Relaxed structures from a DFT study of the reaction Sn (adatom) + Si (top layer) → Sn (top layer) + Si (adatom) (incorporation of an adatom) on clean Si(001)-2×1, strained by −1.5% in its plane

They can include metastable forms and reference structures, such as a clean host or a free molecule. Learned potentials proposed many of the starting structures, and made any amorphous part.

A slab (H32Si112Sn), relaxed in r2SCAN+rVV10 with the first 64 atoms held:
145
Lattice="15.1441 0 0 0 15.1441 0 0 0 25" pbc="T T F"
H 1.893 0.771 6
H 5.679 0.771 6
H 9.465 0.771 6
H 13.251 0.771 6
H 1.893 3.015 6
H 5.679 3.015 6
H 9.465 3.015 6
H 13.251 3.015 6
H 1.893 4.557 6
H 5.679 4.557 6
H 9.465 4.557 6
H 13.251 4.557 6
H 1.893 6.801 6
H 5.679 6.801 6
H 9.465 6.801 6
H 13.251 6.801 6
H 1.893 8.343 6
H 5.679 8.343 6
H 9.465 8.343 6
H 13.251 8.343 6
H 1.893 10.587 6
H 5.679 10.587 6
H 9.465 10.587 6
H 13.251 10.587 6
H 1.893 12.129 6
H 5.679 12.129 6
H 9.465 12.129 6
H 13.251 12.129 6
H 1.893 14.373 6
H 5.679 14.373 6
H 9.465 14.373 6
H 13.251 14.373 6
Si 1.893 1.893 6.98
Si 5.679 1.893 6.98
Si 9.465 1.893 6.98
Si 13.251 1.893 6.98
Si 1.893 5.679 6.98
Si 5.679 5.679 6.98
Si 9.465 5.679 6.98
Si 13.251 5.679 6.98
Si 1.893 9.465 6.98
Si 5.679 9.465 6.98
Si 9.465 9.465 6.98
Si 13.251 9.465 6.98
Si 1.893 13.251 6.98
Si 5.679 13.251 6.98
Si 9.465 13.251 6.98
Si 13.251 13.251 6.98
Si 0 1.893 8.354
Si 3.786 1.893 8.354
Si 7.572 1.893 8.354
Si 11.358 1.893 8.354
Si 0 5.679 8.354
Si 3.786 5.679 8.354
Si 7.572 5.679 8.354
Si 11.358 5.679 8.354
Si 0 9.465 8.354
Si 3.786 9.465 8.354
Si 7.572 9.465 8.354
Si 11.358 9.465 8.354
Si 0 13.251 8.354
Si 3.786 13.251 8.354
Si 7.572 13.251 8.354
Si 11.358 13.251 8.354
Si 3.851 0 9.726
Si 7.557 0 9.726
Si 11.419 0 9.728
Si 15.124 0 9.729
Si 3.805 3.787 9.727
Si 7.517 3.787 9.73
Si 11.363 3.787 9.729
Si 15.086 3.783 9.721
Si 3.851 7.572 9.727
Si 7.548 7.572 9.719
Si 11.427 7.572 9.721
Si 15.125 7.572 9.722
Si 3.806 11.357 9.727
Si 7.517 11.358 9.73
Si 11.364 11.357 9.729
Si 15.087 11.361 9.721
Si 1.921 -0.001 11.001
Si 9.491 0.001 11.009
Si 1.867 3.787 11.006
Si 9.433 3.807 11.034
Si 1.918 7.572 10.997
Si 9.489 7.572 10.981
Si 9.433 11.337 11.033
Si 1.868 11.356 11.006
Si 5.711 0.001 11.193
Si 13.277 0 11.2
Si 5.657 3.783 11.191
Si 13.223 3.77 11.173
Si 5.711 7.572 11.199
Si 13.283 7.572 11.191
Si 5.657 11.362 11.192
Si 13.224 11.375 11.173
Si 1.893 1.892 12.348
Si 1.889 5.686 12.349
Si 1.889 9.457 12.349
Si 1.895 13.25 12.349
Si 9.461 1.896 12.356
Si 9.468 5.722 12.364
Si 9.468 9.423 12.363
Si 9.463 13.248 12.355
Si 5.681 1.892 12.612
Si 13.243 1.894 12.618
Si 5.705 5.675 12.613
Si 13.254 5.654 12.579
Si 5.707 9.469 12.614
Si 13.254 9.491 12.577
Si 5.682 13.253 12.613
Si 13.244 13.25 12.618
Si 3.692 1.779 13.889
Si 11.252 1.787 13.902
Si 0.095 2.001 13.889
Si 7.665 2.004 13.897
Si 0.076 5.55 13.874
Si 7.704 5.645 13.914
Si 3.701 5.788 13.875
Si 11.287 5.79 13.863
Si 3.701 9.36 13.872
Si 11.286 9.359 13.862
Si 7.706 9.498 13.915
Si 0.076 9.594 13.873
Si 0.096 13.14 13.889
Si 7.667 13.14 13.896
Si 3.694 13.371 13.891
Si 11.253 13.36 13.902
Si 0.993 -0.001 14.63
Si 8.561 0 14.642
Si 2.803 3.786 14.624
Si 10.364 3.801 14.634
Si 0.924 7.572 14.584
Si 10.364 11.346 14.635
Si 2.804 11.364 14.622
Si 8.746 7.574 15.148
Si 3.209 0.003 15.394
Si 10.775 0.001 15.397
Si 0.588 3.785 15.38
Si 8.149 3.812 15.356
Si 3.155 7.575 15.354
Si 11.079 7.575 15.414
Si 8.147 11.332 15.357
Si 0.59 11.358 15.38
Sn 6.347 7.565 15.719

A slab (H32Si112Sn), relaxed in r2SCAN+rVV10 with the first 64 atoms held:
145
Lattice="15.1441 0 0 0 15.1441 0 0 0 25" pbc="T T F"
H 1.893 0.771 6
H 5.679 0.771 6
H 9.465 0.771 6
H 13.251 0.771 6
H 1.893 3.015 6
H 5.679 3.015 6
H 9.465 3.015 6
H 13.251 3.015 6
H 1.893 4.557 6
H 5.679 4.557 6
H 9.465 4.557 6
H 13.251 4.557 6
H 1.893 6.801 6
H 5.679 6.801 6
H 9.465 6.801 6
H 13.251 6.801 6
H 1.893 8.343 6
H 5.679 8.343 6
H 9.465 8.343 6
H 13.251 8.343 6
H 1.893 10.587 6
H 5.679 10.587 6
H 9.465 10.587 6
H 13.251 10.587 6
H 1.893 12.129 6
H 5.679 12.129 6
H 9.465 12.129 6
H 13.251 12.129 6
H 1.893 14.373 6
H 5.679 14.373 6
H 9.465 14.373 6
H 13.251 14.373 6
Si 1.893 1.893 6.98
Si 5.679 1.893 6.98
Si 9.465 1.893 6.98
Si 13.251 1.893 6.98
Si 1.893 5.679 6.98
Si 5.679 5.679 6.98
Si 9.465 5.679 6.98
Si 13.251 5.679 6.98
Si 1.893 9.465 6.98
Si 5.679 9.465 6.98
Si 9.465 9.465 6.98
Si 13.251 9.465 6.98
Si 1.893 13.251 6.98
Si 5.679 13.251 6.98
Si 9.465 13.251 6.98
Si 13.251 13.251 6.98
Si 0 1.893 8.354
Si 3.786 1.893 8.354
Si 7.572 1.893 8.354
Si 11.358 1.893 8.354
Si 0 5.679 8.354
Si 3.786 5.679 8.354
Si 7.572 5.679 8.354
Si 11.358 5.679 8.354
Si 0 9.465 8.354
Si 3.786 9.465 8.354
Si 7.572 9.465 8.354
Si 11.358 9.465 8.354
Si 0 13.251 8.354
Si 3.786 13.251 8.354
Si 7.572 13.251 8.354
Si 11.358 13.251 8.354
Si 7.502 0 9.725
Si 11.373 0.001 9.722
Si 3.84 3.786 9.731
Si 7.547 3.794 9.745
Si 11.409 3.787 9.731
Si 15.141 3.787 9.735
Si 3.798 7.574 9.728
Si 7.525 7.562 9.711
Si 11.371 7.569 9.716
Si 15.084 7.571 9.723
Si 3.836 11.361 9.715
Si 7.582 11.367 9.711
Si 11.409 11.359 9.725
Si 15.127 11.363 9.721
Si 3.8 15.138 9.732
Si 15.095 15.137 9.739
Si 9.434 0.004 10.995
Si 1.929 3.801 11.039
Si 9.488 3.811 11.033
Si 1.859 7.55 11.016
Si 9.443 7.568 11
Si 1.913 11.34 11.01
Si 9.495 11.34 11.032
Si 1.878 15.12 11.041
Si 5.721 11.405 11.126
Si 5.643 0.013 11.2
Si 13.22 0.004 11.187
Si 5.684 3.808 11.212
Si 13.28 3.773 11.179
Si 5.671 7.543 11.155
Si 13.214 7.554 11.17
Si 13.274 11.364 11.173
Si 9.458 1.894 12.349
Si 9.463 13.257 12.349
Si 1.903 1.885 12.363
Si 1.922 5.692 12.407
Si 9.455 5.715 12.392
Si 9.437 9.431 12.375
Si 1.815 9.452 12.353
Si 5.743 9.493 12.45
Si 1.923 13.2 12.398
Si 5.675 1.905 12.622
Si 13.254 1.889 12.614
Si 13.262 5.66 12.586
Si 13.209 9.46 12.555
Si 5.701 13.254 12.607
Si 13.231 13.254 12.597
Si 5.633 5.699 12.65
Si 3.761 9.482 13.644
Si 0.103 1.786 13.89
Si 7.663 1.77 13.897
Si 3.695 2.033 13.915
Si 11.261 1.992 13.886
Si 11.298 5.569 13.887
Si 0.083 5.789 13.886
Si 7.63 5.767 13.9
Si 0 9.28 13.869
Si 7.606 9.406 13.876
Si 11.263 9.547 13.871
Si 3.748 13.145 13.944
Si 11.256 13.136 13.896
Si 0.066 13.36 13.885
Si 7.671 13.405 13.899
Si 3.656 5.732 13.993
Si 0.984 3.8 14.638
Si 8.554 3.777 14.592
Si 0.797 11.299 14.59
Si 8.541 11.388 14.575
Si 10.362 15.14 14.64
Si 2.817 0.017 14.664
Si 10.477 7.553 14.718
Si 2.863 7.715 15.087
Si 3.079 11.215 15.163
Si 8.147 0.014 15.415
Si 3.189 3.836 15.376
Si 10.764 3.783 15.362
Si 0.485 7.561 15.408
Si 10.749 11.335 15.359
Si 0.593 15.137 15.37
Sn 8.015 7.603 15.8
Si 4.304 9.342 15.979

A slab (H32Si112Sn), relaxed in r2SCAN+rVV10 with the first 64 atoms held:
145
Lattice="15.1441 0 0 0 15.1441 0 0 0 25" pbc="T T F"
H 1.893 0.771 6
H 5.679 0.771 6
H 9.465 0.771 6
H 13.251 0.771 6
H 1.893 3.015 6
H 5.679 3.015 6
H 9.465 3.015 6
H 13.251 3.015 6
H 1.893 4.557 6
H 5.679 4.557 6
H 9.465 4.557 6
H 13.251 4.557 6
H 1.893 6.801 6
H 5.679 6.801 6
H 9.465 6.801 6
H 13.251 6.801 6
H 1.893 8.343 6
H 5.679 8.343 6
H 9.465 8.343 6
H 13.251 8.343 6
H 1.893 10.587 6
H 5.679 10.587 6
H 9.465 10.587 6
H 13.251 10.587 6
H 1.893 12.129 6
H 5.679 12.129 6
H 9.465 12.129 6
H 13.251 12.129 6
H 1.893 14.373 6
H 5.679 14.373 6
H 9.465 14.373 6
H 13.251 14.373 6
Si 1.893 1.893 6.98
Si 5.679 1.893 6.98
Si 9.465 1.893 6.98
Si 13.251 1.893 6.98
Si 1.893 5.679 6.98
Si 5.679 5.679 6.98
Si 9.465 5.679 6.98
Si 13.251 5.679 6.98
Si 1.893 9.465 6.98
Si 5.679 9.465 6.98
Si 9.465 9.465 6.98
Si 13.251 9.465 6.98
Si 1.893 13.251 6.98
Si 5.679 13.251 6.98
Si 9.465 13.251 6.98
Si 13.251 13.251 6.98
Si 0 1.893 8.354
Si 3.786 1.893 8.354
Si 7.572 1.893 8.354
Si 11.358 1.893 8.354
Si 0 5.679 8.354
Si 3.786 5.679 8.354
Si 7.572 5.679 8.354
Si 11.358 5.679 8.354
Si 0 9.465 8.354
Si 3.786 9.465 8.354
Si 7.572 9.465 8.354
Si 11.358 9.465 8.354
Si 0 13.251 8.354
Si 3.786 13.251 8.354
Si 7.572 13.251 8.354
Si 11.358 13.251 8.354
Si 3.836 0.003 9.716
Si 15.113 -0.001 9.731
Si 3.808 3.784 9.727
Si 7.531 3.793 9.747
Si 11.364 3.788 9.74
Si 15.075 3.789 9.73
Si 3.842 7.568 9.719
Si 7.547 7.568 9.729
Si 11.404 7.574 9.727
Si 15.139 7.563 9.711
Si 3.801 11.362 9.715
Si 7.525 11.36 9.727
Si 11.375 11.357 9.72
Si 15.107 11.37 9.702
Si 7.561 15.137 9.733
Si 11.41 15.137 9.736
Si 1.912 0.004 10.998
Si 1.865 3.787 10.998
Si 9.479 7.53 11.022
Si 1.919 7.571 11.004
Si 9.449 11.32 11.024
Si 1.872 11.358 11.002
Si 9.489 15.109 11.042
Si 9.451 3.811 11.069
Si 13.289 7.545 11.15
Si 13.254 11.401 11.136
Si 5.694 0.019 11.172
Si 13.266 0.003 11.21
Si 5.655 3.793 11.197
Si 13.213 3.8 11.204
Si 5.688 7.553 11.184
Si 5.65 11.364 11.166
Si 1.891 1.895 12.345
Si 1.891 5.677 12.347
Si 1.87 9.466 12.348
Si 1.896 13.254 12.34
Si 9.474 1.876 12.372
Si 9.378 9.42 12.368
Si 9.545 13.188 12.402
Si 9.442 5.702 12.457
Si 13.325 9.481 12.461
Si 5.677 1.892 12.613
Si 13.248 1.905 12.622
Si 5.694 5.671 12.63
Si 13.236 5.698 12.632
Si 5.619 9.473 12.556
Si 13.257 13.248 12.628
Si 5.633 13.266 12.567
Si 11.331 9.49 13.641
Si 7.612 13.288 13.847
Si 3.685 1.792 13.887
Si 11.264 1.821 13.908
Si 0.097 2.011 13.893
Si 7.663 1.985 13.904
Si 0.092 5.567 13.883
Si 7.651 5.684 13.948
Si 3.691 5.801 13.884
Si 7.55 9.335 13.868
Si 3.669 9.356 13.874
Si 0.059 9.58 13.885
Si 0.108 13.139 13.884
Si 3.68 13.378 13.893
Si 11.287 5.86 13.995
Si 11.302 13.275 13.977
Si 0.99 0.005 14.63
Si 8.662 0.043 14.64
Si 2.796 3.801 14.628
Si 0.965 7.58 14.619
Si 8.478 11.295 14.556
Si 2.789 11.363 14.614
Si 10.345 3.834 14.673
Si 10.543 7.778 15.196
Si 10.762 11.267 15.152
Si 8.127 3.803 15.314
Si 3.205 0.014 15.391
Si 10.855 0.001 15.394
Si 0.58 3.793 15.389
Si 3.186 7.582 15.379
Si 0.571 11.354 15.378
Sn 7.914 7.561 15.788
Si 12.048 9.422 15.937

A slab (H32Si112Sn), relaxed in r2SCAN+rVV10 with the first 64 atoms held:
145
Lattice="15.1441 0 0 0 15.1441 0 0 0 25" pbc="T T F"
H 1.893 0.771 6
H 5.679 0.771 6
H 9.465 0.771 6
H 13.251 0.771 6
H 1.893 3.015 6
H 5.679 3.015 6
H 9.465 3.015 6
H 13.251 3.015 6
H 1.893 4.557 6
H 5.679 4.557 6
H 9.465 4.557 6
H 13.251 4.557 6
H 1.893 6.801 6
H 5.679 6.801 6
H 9.465 6.801 6
H 13.251 6.801 6
H 1.893 8.343 6
H 5.679 8.343 6
H 9.465 8.343 6
H 13.251 8.343 6
H 1.893 10.587 6
H 5.679 10.587 6
H 9.465 10.587 6
H 13.251 10.587 6
H 1.893 12.129 6
H 5.679 12.129 6
H 9.465 12.129 6
H 13.251 12.129 6
H 1.893 14.373 6
H 5.679 14.373 6
H 9.465 14.373 6
H 13.251 14.373 6
Si 1.893 1.893 6.98
Si 5.679 1.893 6.98
Si 9.465 1.893 6.98
Si 13.251 1.893 6.98
Si 1.893 5.679 6.98
Si 5.679 5.679 6.98
Si 9.465 5.679 6.98
Si 13.251 5.679 6.98
Si 1.893 9.465 6.98
Si 5.679 9.465 6.98
Si 9.465 9.465 6.98
Si 13.251 9.465 6.98
Si 1.893 13.251 6.98
Si 5.679 13.251 6.98
Si 9.465 13.251 6.98
Si 13.251 13.251 6.98
Si 0 1.893 8.354
Si 3.786 1.893 8.354
Si 7.572 1.893 8.354
Si 11.358 1.893 8.354
Si 0 5.679 8.354
Si 3.786 5.679 8.354
Si 7.572 5.679 8.354
Si 11.358 5.679 8.354
Si 0 9.465 8.354
Si 3.786 9.465 8.354
Si 7.572 9.465 8.354
Si 11.358 9.465 8.354
Si 0 13.251 8.354
Si 3.786 13.251 8.354
Si 7.572 13.251 8.354
Si 11.358 13.251 8.354
Si 3.802 0.001 9.722
Si 15.077 0.001 9.727
Si 3.847 3.783 9.72
Si 7.576 3.79 9.745
Si 11.409 3.789 9.741
Si 15.116 3.789 9.735
Si 3.802 7.569 9.719
Si 7.512 7.57 9.728
Si 11.376 7.571 9.722
Si 15.1 7.562 9.707
Si 0 11.369 9.705
Si 3.839 11.365 9.714
Si 7.55 11.362 9.724
Si 11.405 11.358 9.724
Si 7.52 15.137 9.74
Si 11.368 15.136 9.738
Si 1.865 0.004 10.999
Si 1.919 3.788 10.999
Si 9.443 7.536 11.008
Si 1.869 7.569 11
Si 9.478 11.327 11.019
Si 1.919 11.357 11.002
Si 9.504 3.817 11.068
Si 13.249 7.539 11.148
Si 13.296 11.391 11.138
Si 9.441 15.114 11.05
Si 5.646 0.009 11.191
Si 13.218 0.012 11.2
Si 5.704 3.78 11.181
Si 13.267 3.807 11.212
Si 5.642 7.56 11.182
Si 5.691 11.374 11.171
Si 1.894 1.896 12.345
Si 1.894 5.679 12.349
Si 9.381 9.422 12.344
Si 1.87 9.462 12.343
Si 1.895 13.254 12.34
Si 9.472 1.883 12.375
Si 9.503 5.718 12.446
Si 9.482 13.186 12.415
Si 13.323 9.472 12.465
Si 5.681 1.895 12.617
Si 13.25 1.906 12.623
Si 5.676 5.662 12.598
Si 13.23 5.701 12.648
Si 5.615 9.479 12.555
Si 5.659 13.261 12.605
Si 13.276 13.252 12.605
Si 11.321 9.484 13.631
Si 7.565 9.362 13.837
Si 0.101 1.792 13.889
Si 7.668 1.785 13.904
Si 3.689 2.009 13.891
Si 11.274 2.04 13.923
Si 3.694 5.566 13.885
Si 0.095 5.803 13.886
Si 7.638 5.766 13.895
Si 0.062 9.356 13.881
Si 3.664 9.578 13.873
Si 3.678 13.139 13.893
Si 11.323 13.163 13.94
Si 0.108 13.372 13.886
Si 7.625 13.405 13.925
Si 11.271 5.747 14.003
Si 2.79 0.006 14.627
Si 0.99 3.801 14.629
Si 8.56 3.79 14.612
Si 2.788 7.569 14.619
Si 0.968 11.353 14.619
Si 8.395 11.354 14.562
Si 10.389 0.03 14.674
Si 10.629 7.738 15.161
Si 10.684 11.231 15.161
Si 0.578 0.009 15.389
Si 8.167 0.02 15.398
Si 3.205 3.791 15.386
Si 10.759 3.848 15.369
Si 0.566 7.585 15.382
Si 3.185 11.35 15.383
Sn 8.007 7.607 15.78
Si 12.058 9.442 15.936

A slab (H32Si112Sn), relaxed in r2SCAN+rVV10 with the first 64 atoms held:
145
Lattice="15.1441 0 0 0 15.1441 0 0 0 25" pbc="T T F"
H 1.893 0.771 6
H 5.679 0.771 6
H 9.465 0.771 6
H 13.251 0.771 6
H 1.893 3.015 6
H 5.679 3.015 6
H 9.465 3.015 6
H 13.251 3.015 6
H 1.893 4.557 6
H 5.679 4.557 6
H 9.465 4.557 6
H 13.251 4.557 6
H 1.893 6.801 6
H 5.679 6.801 6
H 9.465 6.801 6
H 13.251 6.801 6
H 1.893 8.343 6
H 5.679 8.343 6
H 9.465 8.343 6
H 13.251 8.343 6
H 1.893 10.587 6
H 5.679 10.587 6
H 9.465 10.587 6
H 13.251 10.587 6
H 1.893 12.129 6
H 5.679 12.129 6
H 9.465 12.129 6
H 13.251 12.129 6
H 1.893 14.373 6
H 5.679 14.373 6
H 9.465 14.373 6
H 13.251 14.373 6
Si 1.893 1.893 6.98
Si 5.679 1.893 6.98
Si 9.465 1.893 6.98
Si 13.251 1.893 6.98
Si 1.893 5.679 6.98
Si 5.679 5.679 6.98
Si 9.465 5.679 6.98
Si 13.251 5.679 6.98
Si 1.893 9.465 6.98
Si 5.679 9.465 6.98
Si 9.465 9.465 6.98
Si 13.251 9.465 6.98
Si 1.893 13.251 6.98
Si 5.679 13.251 6.98
Si 9.465 13.251 6.98
Si 13.251 13.251 6.98
Si 0 1.893 8.354
Si 3.786 1.893 8.354
Si 7.572 1.893 8.354
Si 11.358 1.893 8.354
Si 0 5.679 8.354
Si 3.786 5.679 8.354
Si 7.572 5.679 8.354
Si 11.358 5.679 8.354
Si 0 9.465 8.354
Si 3.786 9.465 8.354
Si 7.572 9.465 8.354
Si 11.358 9.465 8.354
Si 0 13.251 8.354
Si 3.786 13.251 8.354
Si 7.572 13.251 8.354
Si 11.358 13.251 8.354
Si 3.788 0.003 9.717
Si 7.5 0 9.727
Si 15.089 0.01 9.707
Si 3.844 3.785 9.72
Si 7.575 3.787 9.748
Si 11.405 3.786 9.744
Si 15.113 3.779 9.735
Si 3.811 7.571 9.72
Si 7.529 7.578 9.74
Si 11.385 7.575 9.727
Si 15.086 7.573 9.724
Si 0.005 11.349 9.7
Si 3.843 11.361 9.715
Si 7.558 11.353 9.728
Si 11.404 11.358 9.725
Si 11.357 15.139 9.732
Si 1.856 0.003 11.002
Si 9.416 0.004 11.025
Si 1.916 3.78 10.998
Si 1.874 7.568 10.995
Si 9.466 7.58 11.032
Si 1.922 11.361 11.001
Si 9.485 11.353 11.035
Si 9.502 3.784 11.079
Si 13.302 11.33 11.128
Si 5.627 0.02 11.175
Si 13.237 0.031 11.151
Si 5.7 3.787 11.179
Si 13.263 3.754 11.215
Si 5.654 7.571 11.189
Si 13.229 7.563 11.194
Si 5.695 11.371 11.171
Si 1.898 5.676 12.338
Si 1.903 9.462 12.336
Si 1.865 13.252 12.345
Si 1.882 1.892 12.353
Si 9.483 1.866 12.414
Si 9.466 5.717 12.413
Si 9.496 9.467 12.404
Si 9.374 13.244 12.381
Si 13.324 13.242 12.464
Si 5.668 1.905 12.604
Si 5.677 5.672 12.601
Si 13.266 5.663 12.604
Si 5.654 9.482 12.578
Si 13.287 9.475 12.591
Si 5.621 13.27 12.575
Si 13.209 1.86 12.664
Si 11.336 13.247 13.652
Si 0.082 1.767 13.896
Si 7.641 1.778 13.894
Si 3.684 2.011 13.89
Si 3.691 5.568 13.881
Si 11.309 5.564 13.92
Si 0.108 5.78 13.88
Si 7.636 5.78 13.911
Si 0.115 9.345 13.877
Si 7.631 9.43 13.853
Si 3.687 9.592 13.887
Si 11.342 9.565 13.929
Si 3.658 13.154 13.876
Si 0.059 13.361 13.887
Si 7.544 13.495 13.911
Si 11.223 1.824 13.995
Si 8.377 11.478 14.535
Si 2.773 0.013 14.626
Si 0.989 3.77 14.627
Si 8.536 3.774 14.602
Si 2.803 7.577 14.617
Si 0.973 11.364 14.616
Si 10.508 7.561 14.762
Si 10.429 14.999 15.111
Si 10.65 11.497 15.151
Si 10.739 3.742 15.335
Si 8.053 0.044 15.445
Si 3.204 3.792 15.386
Si 0.588 7.565 15.38
Si 3.19 11.375 15.382
Si 0.554 15.132 15.393
Sn 8.044 7.627 15.799
Si 11.883 13.366 15.98

A slab (H32Si112Sn), relaxed in r2SCAN+rVV10 with the first 64 atoms held:
145
Lattice="15.1441 0 0 0 15.1441 0 0 0 25" pbc="T T F"
H 1.893 0.771 6
H 5.679 0.771 6
H 9.465 0.771 6
H 13.251 0.771 6
H 1.893 3.015 6
H 5.679 3.015 6
H 9.465 3.015 6
H 13.251 3.015 6
H 1.893 4.557 6
H 5.679 4.557 6
H 9.465 4.557 6
H 13.251 4.557 6
H 1.893 6.801 6
H 5.679 6.801 6
H 9.465 6.801 6
H 13.251 6.801 6
H 1.893 8.343 6
H 5.679 8.343 6
H 9.465 8.343 6
H 13.251 8.343 6
H 1.893 10.587 6
H 5.679 10.587 6
H 9.465 10.587 6
H 13.251 10.587 6
H 1.893 12.129 6
H 5.679 12.129 6
H 9.465 12.129 6
H 13.251 12.129 6
H 1.893 14.373 6
H 5.679 14.373 6
H 9.465 14.373 6
H 13.251 14.373 6
Si 1.893 1.893 6.98
Si 5.679 1.893 6.98
Si 9.465 1.893 6.98
Si 13.251 1.893 6.98
Si 1.893 5.679 6.98
Si 5.679 5.679 6.98
Si 9.465 5.679 6.98
Si 13.251 5.679 6.98
Si 1.893 9.465 6.98
Si 5.679 9.465 6.98
Si 9.465 9.465 6.98
Si 13.251 9.465 6.98
Si 1.893 13.251 6.98
Si 5.679 13.251 6.98
Si 9.465 13.251 6.98
Si 13.251 13.251 6.98
Si 0 1.893 8.354
Si 3.786 1.893 8.354
Si 7.572 1.893 8.354
Si 11.358 1.893 8.354
Si 0 5.679 8.354
Si 3.786 5.679 8.354
Si 7.572 5.679 8.354
Si 11.358 5.679 8.354
Si 0 9.465 8.354
Si 3.786 9.465 8.354
Si 7.572 9.465 8.354
Si 11.358 9.465 8.354
Si 0 13.251 8.354
Si 3.786 13.251 8.354
Si 7.572 13.251 8.354
Si 11.358 13.251 8.354
Si 3.778 0.011 9.703
Si 7.514 0 9.72
Si 11.373 0.004 9.725
Si 15.081 0.002 9.719
Si 3.846 3.782 9.721
Si 7.56 3.783 9.739
Si 11.398 3.78 9.744
Si 15.127 3.786 9.717
Si 3.824 7.578 9.739
Si 7.518 7.575 9.737
Si 11.367 7.576 9.736
Si 15.089 7.571 9.721
Si 3.835 11.35 9.703
Si 7.573 11.357 9.735
Si 11.416 11.355 9.734
Si 15.138 11.357 9.716
Si 1.86 -0.001 11.003
Si 1.917 3.79 10.996
Si 1.874 7.576 10.998
Si 9.436 7.597 11.04
Si 1.926 11.358 11.001
Si 9.439 15.128 11.011
Si 5.624 0.034 11.134
Si 9.477 3.785 11.068
Si 5.686 11.331 11.143
Si 9.504 11.322 11.052
Si 13.227 -0.001 11.181
Si 5.702 3.786 11.188
Si 13.282 3.785 11.18
Si 5.672 7.598 11.226
Si 13.232 7.568 11.18
Si 13.298 11.347 11.171
Si 1.884 1.897 12.339
Si 1.893 5.682 12.34
Si 1.904 9.467 12.349
Si 1.916 13.251 12.347
Si 9.426 1.846 12.405
Si 9.449 5.709 12.39
Si 9.538 13.244 12.364
Si 9.43 9.453 12.451
Si 5.602 13.262 12.462
Si 5.651 1.887 12.607
Si 13.27 1.895 12.596
Si 5.671 5.673 12.604
Si 13.261 5.673 12.595
Si 13.272 9.459 12.589
Si 13.305 13.242 12.574
Si 5.717 9.509 12.656
Si 7.588 13.285 13.649
Si 0.1 1.773 13.892
Si 3.671 2.014 13.884
Si 11.29 1.997 13.883
Si 3.686 5.571 13.883
Si 11.283 5.59 13.882
Si 0.099 5.788 13.881
Si 7.632 5.76 13.904
Si 0.104 9.349 13.883
Si 3.703 9.593 13.889
Si 11.312 9.564 13.89
Si 3.724 13.143 13.886
Si 11.361 13.072 13.881
Si 0.122 13.352 13.878
Si 7.595 1.756 13.958
Si 7.672 9.555 14.014
Si 0.988 3.783 14.626
Si 8.536 3.766 14.619
Si 2.808 7.585 14.623
Si 1.008 11.348 14.623
Si 2.81 15.139 14.617
Si 10.562 15.088 14.611
Si 10.485 7.588 14.726
Si 8.494 11.52 15.069
Si 8.28 14.996 15.182
Si 10.755 3.787 15.344
Si 3.202 3.793 15.389
Si 0.59 7.569 15.378
Si 10.869 11.342 15.399
Si 3.228 11.37 15.388
Si 0.594 15.13 15.383
Sn 8.05 7.597 15.804
Si 7.046 13.126 15.974
